Monoclinic Bi2ScO4F from first principles

Bi2ScO4F was built from Bi2InO4F (C2/m; itself a constructed crystal) by replacing In by Tl, then replacing Tl by Sc.

The geometry is from r2SCAN (our DFT code, 500 eV cutoff) under symmetry constraints. Single-point runs followed with the hybrid HSE06 (our DFT code). Values from PBEsol (our DFT code) follow a separate relaxation.

Computing times, on virtual CPUs of a shared AMD EPYC server
Method | k-points | One run
r2SCAN (our DFT code) | 8×8×4 | 62 s on 1 CPU
PBEsol (our DFT code) | 8×8×4 | 45 s on 1 CPU
r2SCAN+D3(BJ)-ATM (our DFT code) | 8×8×4 | 40 s on 1 CPU
HSE06 (our DFT code) | 4×4×2 | 41 s on 1 CPU
PBE0 (our DFT code) | 4×4×2 | 45 s on 1 CPU
RPA@r2SCAN (VASP) | n/a | not given
HSE06+BSE (VASP) | 8×8×4 | not given
One run is the wall time to compute the 8-atom cell from scratch, at fixed geometry with those k-points, plus any analysis of its bands, orbitals and charges, which differs between methods. The time of a method with +BSE in its name includes its semilocal bands and screening, but not the run whose gap it borrows. The RPA's time for a cell covers about twenty starts of its program, on the primitive cell and several k-meshes, which count as one run.

Spin-orbit coupling is left out of the properties listed below, though the crystal holds Bi.

data_Bi2ScO4F
_symmetry_space_group_name_H-M 'C2/m'
_symmetry_Int_Tables_number 12
_cell_length_a 10.527
_cell_length_b 3.37
_cell_length_c 6.814
_cell_angle_alpha 90
_cell_angle_beta 115.16
_cell_angle_gamma 90
loop_
_atom_site_label
_atom_site_fract_x
_atom_site_fract_y
_atom_site_fract_z
O1 0.1689 0 0.3179
O2 0.3821 0 0.0378
F1 0 0.5 0.5
Sc1 0 0 0
Bi1 0.1975 0 0.7044

Band gap (eV): r2SCAN gives 2.88, HSE06 gives 3.58, PBEsol gives 2.35
Formation energy (eV/atom): r2SCAN gives −2.257, PBEsol gives −2.154
Volume per atom (Å³): r2SCAN gives 13.67, PBEsol gives 13.43
Mean static permittivity: r2SCAN gives 52.5, PBEsol gives 52.0
Bulk modulus (GPa): PBEsol gives 109
Harmonic-mean electron mass (m_e): r2SCAN gives 0.428, PBEsol gives 0.392

In r2SCAN the gap is indirect; the valence edge is mainly O p and Bi s; the conduction edge is mainly Bi p and Sc d. Excitons were added by the Bethe-Salpeter equation (HSE06+BSE, in VASP), on r2SCAN bands moved rigidly to the gap of HSE06. The equation's k-mesh and limited bands can put its refractive index 5% off, or 10% near the absorption edge. HSE06's gap is often 1 to 3 eV too narrow in a wide-gap crystal, and about 1 eV in a thin film, which puts the excitons too low by as much, and an index up to 15% too high. In HSE06+BSE, the mean refractive index at 589 nm is 2.51.

At 0 K, r2SCAN finds no imaginary vibration at the zone centre, though the machine-learned potential SevenNet-l3i5 finds it unstable against strain. The RPA's numerical error is about 5 meV per atom in a crystal with a clear gap and 15 in one without, or at times three times that, so it doesn't resolve smaller differences. In RPA@r2SCAN (VASP), at the r2SCAN geometry, this crystal's formation energy from the elements is −2.256 eV/atom.